Relaxed point defects in ZnBe2S3 (Fdd2)

Each is one defect in a periodic cell, named by the atoms that it adds and removes. Nearby atoms may have rearranged, and its site needn't be the most stable one. Unless it was free, the lattice is the bulk crystal's, which may come from another functional.

F in place of one S atom (Be24FS35Zn12, charge +1), relaxed in r2SCAN:
72
Lattice="0 0 -10.0303 0 10.7126 -5.0151 10.7218 0 -5.0151" pbc="T T T"
Zn 8.964 8.909 -17.471
S 9.155 6.957 -16.178
S 5.367 10.559 -16.217
Zn 7.155 7.089 -15.052
Be 7.141 10.707 -15.049
S 7.238 1.743 -13.864
S 10.637 8.924 -13.853
S 3.464 8.952 -13.878
S 10.594 1.643 -13.762
S 0.114 8.992 -13.796
S 7.269 9.021 -13.816
S 7.055 5.177 -13.721
S 3.553 5.527 -13.733
Be 1.781 5.389 -12.556
Be 1.797 8.912 -12.552
Be 8.936 8.9 -12.576
Zn 5.334 1.724 -12.542
Be 8.886 1.771 -12.549
Be 5.287 5.361 -12.532
Zn 5.354 8.991 -12.546
Be 8.45 5.297 -12.253
S 1.92 3.616 -11.363
S 9.003 3.569 -11.361
S 1.727 7.135 -11.362
S 8.833 7.095 -11.378
S 5.228 3.672 -11.301
S 5.508 7.048 -11.308
S 8.921 0.14 -11.194
S 8.955 10.525 -11.201
S 1.802 10.56 -11.205
Zn 0.003 3.251 -10.283
Be 3.576 0.011 -10.029
Be 3.593 3.549 -10.014
Zn 7.103 3.622 -9.979
Zn 3.615 7.112 -10.034
Be 7.148 7.174 -10.011
Be 0.009 10.698 -10.037
Be 7.152 10.683 -10.024
Be 10.718 10.668 -10.015
Be 0.197 7.088 -9.901
S 7.021 1.674 -8.784
S 3.686 1.775 -8.843
F 0.595 5.918 -8.81
S 7.072 8.926 -8.816
S 3.705 9.047 -8.788
S 3.593 5.22 -8.716
S 10.704 5.191 -8.689
S 7.182 5.524 -8.672
Be 1.759 5.518 -7.706
Zn 1.816 1.748 -7.497
Zn 8.936 1.686 -7.541
Be 5.357 1.801 -7.518
Be 5.37 5.368 -7.515
Be 8.958 5.364 -7.49
Be 5.369 8.909 -7.527
Zn 1.797 9.04 -7.507
S 1.583 3.775 -6.414
S 5.455 3.589 -6.349
S 8.783 3.658 -6.272
S 1.894 7.074 -6.318
S 5.259 7.129 -6.341
S 5.356 0.149 -6.18
Zn 3.505 3.676 -5.093
Be 3.579 0.01 -5.017
Be 7.104 3.497 -5.009
Be 0.002 3.574 -5.045
Zn 0.008 7.061 -5.014
Be 3.565 7.18 -5.043
S 0.11 1.781 -3.858
S 3.44 1.728 -3.82
Be 1.799 1.817 -2.548
S 1.769 0.197 -1.161

F in place of one S atom (Be24FS35Zn12, atomic moments summing to 0.5 μB), relaxed in r2SCAN:
72
Lattice="0 0 -10.0303 0 10.7126 -5.0151 10.7218 0 -5.0151" pbc="T T T"
Zn 8.994 8.78 -17.752
S 9.014 6.995 -16.302
S 5.405 10.54 -16.234
Be 10.699 7.172 -15.08
Be 7.201 10.663 -15.088
Be 10.72 10.684 -15.08
Zn 7.094 7.074 -15.032
Be 0.177 10.695 -14.895
S 7.261 1.745 -13.869
S 10.606 8.933 -13.875
S 3.484 8.968 -13.896
S 10.634 1.716 -13.787
S 7.275 9.017 -13.797
F 0.635 9.584 -13.779
S 7.105 5.169 -13.716
S 3.564 5.518 -13.713
S 10.72 5.528 -13.715
Be 1.76 9.086 -12.689
Be 8.947 1.763 -12.555
Be 8.912 5.326 -12.554
Be 1.753 5.376 -12.558
Zn 5.37 1.722 -12.537
Be 5.335 5.342 -12.536
Be 8.945 8.877 -12.527
Zn 5.353 8.987 -12.533
S 1.596 7.217 -11.478
S 9.032 3.549 -11.368
S 1.892 3.606 -11.369
S 8.764 7.087 -11.38
S 8.974 0.026 -11.321
S 5.232 3.662 -11.286
S 5.423 7.032 -11.313
S 1.816 10.59 -11.211
S 9.05 10.464 -11.091
Be 3.621 0.017 -10.055
Zn 3.475 7.101 -10.084
Be 7.091 7.139 -10.063
Be 10.699 3.523 -10.037
Zn 0.007 3.641 -10.037
Be 3.557 3.568 -10.029
Zn 7.155 3.602 -10.013
Be 3.586 10.708 -10.025
Be 7.174 10.683 -10.024
Zn 10.484 7.148 -9.827
S 3.705 1.78 -8.856
S 6.996 8.909 -8.877
S 7.086 1.634 -8.798
S 3.662 9.015 -8.793
S 10.666 5.146 -8.674
S 3.5 5.239 -8.686
S 7.133 5.501 -8.694
Be 5.392 1.79 -7.551
Zn 8.98 1.634 -7.461
Zn 1.826 1.784 -7.5
Be 8.903 5.305 -7.503
Be 1.728 5.416 -7.463
Be 5.326 5.358 -7.536
Be 5.335 8.885 -7.538
Zn 1.758 8.978 -7.5
S 5.463 3.577 -6.365
S 8.803 3.618 -6.278
S 1.656 3.705 -6.26
S 5.2 7.117 -6.342
S 5.37 0.155 -6.185
S 1.75 7.101 -6.156
Be 7.134 3.521 -5.029
Zn 3.584 3.631 -5.014
Be 3.514 7.172 -5.023
S 0.101 1.731 -3.849
S 3.457 1.687 -3.78
Be 1.784 1.815 -2.528
S 1.818 0.172 -1.173

F in place of one S atom (Be48FS71Zn24, charge -1), relaxed in r2SCAN:
144
Lattice="-7.1479 -10.7126 5.0151 -7.1479 10.7126 -5.0151 3.5739 -10.7126 -10.0303" pbc="T T T"
S -3.444 -1.693 -13.825
Zn -5.357 -1.71 -12.561
Be -5.368 -5.339 -12.524
S -1.671 -7.124 -11.366
S -1.9 -3.583 -11.356
S -5.491 -7.006 -11.273
S -5.258 -3.647 -11.3
S -5.366 0.157 -11.206
Be -3.557 -10.701 -10.018
Be 0.008 -7.166 -10.049
Be -7.171 -7.145 -10.018
Zn -3.561 -7.066 -10.036
Zn -7.173 -3.626 -10.017
Be -3.586 -3.543 -10.042
Be -7.148 -0.007 -10.027
Be -3.564 -0.005 -10.032
S -7.262 -12.476 -8.867
S -0.113 -12.479 -8.859
S -7.041 -8.944 -8.869
S 0.13 -8.949 -8.862
S -3.691 -1.772 -8.853
S -3.443 1.753 -8.856
S -3.46 -12.407 -8.809
S -10.809 -9.055 -8.841
S -3.678 -9.011 -8.791
S -7.053 -1.687 -8.776
S -7.252 1.696 -8.816
S -7.208 -5.491 -8.656
S -0.031 -5.528 -8.708
S -3.581 -5.189 -8.696
Be 1.819 -8.917 -7.555
Be -8.932 -12.519 -7.541
Be -1.795 -12.529 -7.542
Zn -5.376 -12.429 -7.542
Zn -8.922 -8.974 -7.534
Zn -1.76 -8.985 -7.526
Be -5.362 -8.903 -7.542
Be -1.804 -5.356 -7.526
Be -5.389 -5.35 -7.521
Zn -8.963 -1.763 -7.468
Be -5.373 -1.813 -7.534
Zn -1.792 -1.716 -7.527
Zn -5.34 1.722 -7.542
Be -5.348 5.329 -7.498
Be -8.995 -5.287 -7.426
S 1.908 -7.142 -6.367
S -5.471 -17.759 -6.292
S -1.679 -17.847 -6.349
S -5.25 -14.374 -6.289
S -1.907 -14.302 -6.346
S -5.254 -7.125 -6.349
S -9.053 -7.044 -6.276
S -1.906 -7.046 -6.291
S -1.712 -3.669 -6.306
S -5.52 -3.587 -6.346
S -5.484 3.637 -6.274
S -8.912 -10.869 -6.191
S -1.773 -10.88 -6.196
S -5.368 -10.548 -6.192
S -5.313 -0.158 -6.202
S -8.882 0.187 -6.214
S -1.767 0.164 -6.187
S -8.993 -3.617 -6.125
Be -0.03 -3.535 -5.058
Zn -3.558 -17.786 -5.009
Zn -7.156 -14.335 -4.998
Be -3.586 -14.257 -5.018
Be -7.139 -10.708 -5.002
Be -3.569 -10.719 -5.011
Be -10.721 -7.164 -5.015
Be -3.575 -7.17 -5.026
Zn -7.141 -7.082 -5.004
Zn 0.023 -7.062 -5.032
Zn -3.622 -3.635 -5.029
Be -7.22 -3.539 -5.031
Be -7.098 0.009 -5.037
Be -3.544 0.001 -5.015
Be -7.144 3.543 -5.017
Zn -3.56 3.637 -5.028
Zn -7.166 7.073 -5.03
Be -10.512 0.032 -4.867
Zn -11.025 -3.353 -4.634
S -7.202 -1.753 -3.86
S -0.142 -1.784 -3.851
S -3.682 -12.482 -3.832
S -7.016 -12.388 -3.765
S -7.223 -9.028 -3.753
S -3.455 -8.949 -3.834
S -3.458 -1.693 -3.79
F -9.895 -0.926 -3.751
S -3.676 1.692 -3.781
S -10.812 1.774 -3.77
S -7.025 1.769 -3.829
S -3.571 -15.902 -3.675
S -10.756 -5.56 -3.681
S -3.597 -5.521 -3.686
S -7.148 -5.192 -3.686
S 0.012 -5.19 -3.69
S -7.173 5.191 -3.668
Zn -12.228 -2.079 -2.964
Be -8.933 -1.593 -2.66
Be -5.375 -16.064 -2.509
Be -5.347 -12.544 -2.474
Be -8.912 -8.901 -2.514
Be -1.762 -8.894 -2.534
Be -5.377 -5.358 -2.516
Be -1.78 -5.352 -2.525
Be -8.98 -5.331 -2.54
Be -1.778 -1.816 -2.539
Zn -5.351 -1.726 -2.503
Zn -1.748 1.715 -2.52
Zn -8.913 1.775 -2.485
Be -5.343 1.81 -2.521
Be -5.358 5.364 -2.516
Zn -5.311 -9.055 -2.44
S -5.516 -14.328 -1.366
S -9.106 -3.488 -1.443
S -8.817 -7.111 -1.335
S -1.669 -7.118 -1.34
S -5.484 -7.049 -1.282
S -5.262 -3.673 -1.272
S -1.915 -3.591 -1.335
S -12.456 0.014 -1.325
S -12.421 -3.709 -1.245
S -1.758 -0.17 -1.188
S -8.893 -0.11 -1.153
S -5.359 0.164 -1.172
S -5.231 -10.924 -1.067
Zn -7.234 -3.613 -0.076
Be -10.747 -3.536 -0.051
Be -14.215 -0.045 -0.086
Be -10.749 -0.007 -0.054
Be -7.104 -10.743 0.024
Be -7.146 -7.164 -0.012
Zn -3.565 -7.036 -0.03
Be -3.588 -3.544 -0.018
Be -3.552 -0.001 -0.013
S -7.012 -8.942 1.174
S -7.174 -5.493 1.31
S -10.703 -5.187 1.322
S -3.567 -5.177 1.338
Be -5.334 -8.952 2.508
Be -8.939 -5.353 2.505
Be -5.375 -5.358 2.497

F in place of one S atom (Be24FS35Zn12, atomic moments summing to 0.5 μB), relaxed in HSE06:
72
Lattice="0 0 -10.0303 0 10.7126 -5.0151 10.7218 0 -5.0151" pbc="T T T"
Zn 8.972 8.774 -17.739
S 9.024 6.973 -16.298
S 5.403 10.53 -16.227
Be 10.698 7.175 -15.08
Be 7.2 10.661 -15.088
Zn 7.092 7.061 -15.035
Be 0.178 10.692 -14.89
S 7.282 1.745 -13.88
S 10.598 8.937 -13.882
S 3.481 8.97 -13.893
S 10.625 1.717 -13.801
S 7.285 9.017 -13.806
F 0.633 9.585 -13.777
S 7.109 5.156 -13.705
S 3.561 5.536 -13.703
S 10.714 5.547 -13.703
Be 1.756 9.084 -12.694
Be 8.955 1.765 -12.556
Be 1.753 5.379 -12.552
Zn 5.386 1.723 -12.534
Be 5.334 5.341 -12.538
Be 8.91 5.328 -12.545
Be 8.942 8.881 -12.531
Zn 5.361 8.988 -12.53
S 1.591 7.22 -11.477
S 9.046 3.548 -11.374
S 1.9 3.604 -11.376
S 8.742 7.096 -11.391
S 8.975 0.044 -11.309
S 5.226 3.673 -11.286
S 5.427 7.02 -11.313
S 1.822 10.569 -11.2
S 9.052 10.464 -11.09
Be 3.621 0.016 -10.051
Zn 3.476 7.096 -10.082
Be 7.083 7.135 -10.063
Be 0 10.688 -10.062
Be 10.702 3.524 -10.037
Be 3.559 3.569 -10.033
Zn 7.159 3.603 -10.014
Zn 0.006 3.66 -10.038
Be 3.589 10.711 -10.02
Be 7.175 10.682 -10.021
Zn 10.487 7.123 -9.847
S 3.714 1.782 -8.864
S 6.977 8.908 -8.889
S 7.07 1.624 -8.803
S 3.669 9.021 -8.797
S 10.668 5.128 -8.658
S 3.499 5.227 -8.679
S 7.126 5.507 -8.686
Be 5.391 1.791 -7.552
Zn 8.974 1.637 -7.471
Zn 1.825 1.774 -7.502
Be 8.899 5.298 -7.505
Be 1.725 5.413 -7.465
Be 5.322 5.357 -7.531
Be 5.331 8.885 -7.539
Zn 1.755 8.982 -7.499
S 5.473 3.574 -6.371
S 5.185 7.119 -6.351
S 8.793 3.622 -6.277
S 1.646 3.708 -6.264
S 5.371 0.167 -6.176
S 1.772 7.092 -6.168
Be 7.135 3.522 -5.029
Zn 3.585 3.644 -5.016
Be 3.513 7.177 -5.021
S 0.115 1.735 -3.852
S 3.462 1.686 -3.781
Be 1.795 1.817 -2.533
S 1.817 0.19 -1.162

F in place of one S atom (Be24FS35Zn12, charge -1), relaxed in HSE06:
72
Lattice="0 0 -10.0303 0 10.7126 -5.0151 10.7218 0 -5.0151" pbc="T T T"
Zn 9.186 8.623 -17.968
S 8.997 6.966 -16.256
S 5.417 10.522 -16.226
Be 10.679 7.171 -15.078
Be 7.235 10.648 -15.106
Be 10.707 10.677 -15.083
Zn 7.09 7.052 -15.016
S 7.283 1.733 -13.869
S 10.601 8.931 -13.874
S 3.515 8.958 -13.895
S 10.622 1.749 -13.791
S 7.296 9.02 -13.795
F 0.825 9.775 -13.779
S 7.09 5.134 -13.696
S 3.562 5.528 -13.7
Be 1.786 9.103 -12.69
Be 1.729 5.377 -12.567
Zn 5.392 1.715 -12.526
Be 8.958 1.743 -12.533
Be 5.328 5.335 -12.526
Be 8.905 5.33 -12.538
Be 8.95 8.851 -12.515
Zn 5.382 8.979 -12.522
S 1.588 7.215 -11.475
S 9.045 3.542 -11.365
S 1.903 3.608 -11.372
S 8.751 7.069 -11.399
S 8.987 0.009 -11.329
S 5.223 3.665 -11.271
S 5.428 7.014 -11.302
S 1.837 10.58 -11.177
S 9.059 10.457 -11.086
Be 3.635 0.008 -10.054
Zn 3.465 7.095 -10.079
Be 7.103 7.151 -10.064
Be 10.699 3.527 -10.016
Be 3.553 3.566 -10.02
Zn 7.167 3.609 -10.002
Zn 0.002 3.679 -10.038
Be 3.596 10.707 -10.009
Be 7.185 10.654 -9.999
Be 0.205 0.019 -9.878
Zn 10.413 7.335 -9.643
S 3.716 1.773 -8.856
S 6.976 8.902 -8.863
S 7.08 1.618 -8.805
S 3.665 9.018 -8.784
S 10.666 5.122 -8.67
S 3.501 5.225 -8.666
S 0.001 5.546 -8.676
S 7.135 5.511 -8.681
Be 5.399 1.778 -7.55
Zn 8.982 1.622 -7.462
Zn 1.819 1.773 -7.492
Be 8.922 5.311 -7.486
Be 5.333 5.357 -7.531
Be 5.343 8.875 -7.545
Zn 1.75 8.956 -7.478
Be 1.72 5.432 -7.433
S 5.478 3.566 -6.372
S 8.789 3.615 -6.279
S 1.646 3.709 -6.252
S 5.186 7.108 -6.344
S 5.378 0.159 -6.169
S 1.741 7.09 -6.127
Be 7.139 3.507 -5.022
Zn 3.588 3.645 -5.017
Be 3.503 7.17 -5.03
S 0.118 1.724 -3.853
S 3.469 1.689 -3.778
Be 1.797 1.819 -2.536
S 1.84 0.198 -1.185
